Relaxed structures: R32 Ni3Se2(10-11) on Im-3m V(100)

1 cell of Ni3Se2(10-11) on 2 of V(100), with [01-1-1] along [01-1]; the film is strained by +1.1% and +0.0% in the plane and −0.4% along its normal. The learned potential PET-MAD placed the film on the substrate, for up to three pairs of terminations. DFT then relaxed up to 6 Å on each side of the interface, with the rest of the substrate held and the rest of the film rigid, and the same atoms of each slab alone.

The interface (9 Ni, 6 Se and 16 V atoms), relaxed in r2SCAN+rVV10:
31
Lattice="2.9789 2.9789 0 -2.9789 2.9789 0 0 0 35.84" pbc="T T F"
V -1.492 4.461 6.813
V 1.487 4.461 6.813
V -0.001 2.973 8.149
V -0.001 5.952 8.149
V -1.49 4.466 9.647
V 1.489 4.466 9.647
V 0 2.977 11.173
V 0 5.956 11.173
V -1.502 4.453 12.617
V 1.477 4.456 12.618
V -0.015 2.968 14.125
V 2.959 2.967 14.133
V 1.471 1.487 15.594
V 1.479 4.47 15.609
V 0.034 3.026 17.009
V 2.931 2.967 17.034
Se -1.4 1.626 18.401
Ni -1.547 4.402 18.371
Ni 0.237 3.205 19.644
Ni -0.458 0.991 20.608
Se -1.202 4.709 20.734
Se -1.34 1.722 22.695
Ni 0.905 0.983 22.779
Ni 0.156 3.2 23.791
Ni -0.59 0.987 24.829
Se 1.685 1.728 24.853
Ni 0.888 1.005 26.895
Se -1.455 1.709 26.874
Ni 0.05 3.159 27.982
Ni -0.646 0.788 28.813
Se 1.501 1.643 29.122

The strained slab of R32 Ni3Se2(10-11) alone (9 Ni and 6 Se atoms), relaxed in r2SCAN+rVV10:
15
Lattice="2.9789 2.9789 0 -2.9789 2.9789 0 0 0 24" pbc="T T F"
Se -1.2 1.572 6.678
Ni -2.015 3.725 6.965
Ni 0.255 3.091 7.804
Ni -0.567 0.928 8.879
Se -1.216 4.625 8.917
Se -1.374 1.668 10.937
Ni 0.891 0.932 10.964
Ni 0.142 3.14 12.002
Ni -0.604 0.927 13.04
Se -1.308 4.647 13.064
Ni 0.874 0.945 15.106
Se -1.469 1.649 15.085
Ni 0.036 3.099 16.193
Ni -0.66 0.728 17.024
Se 1.487 1.583 17.333
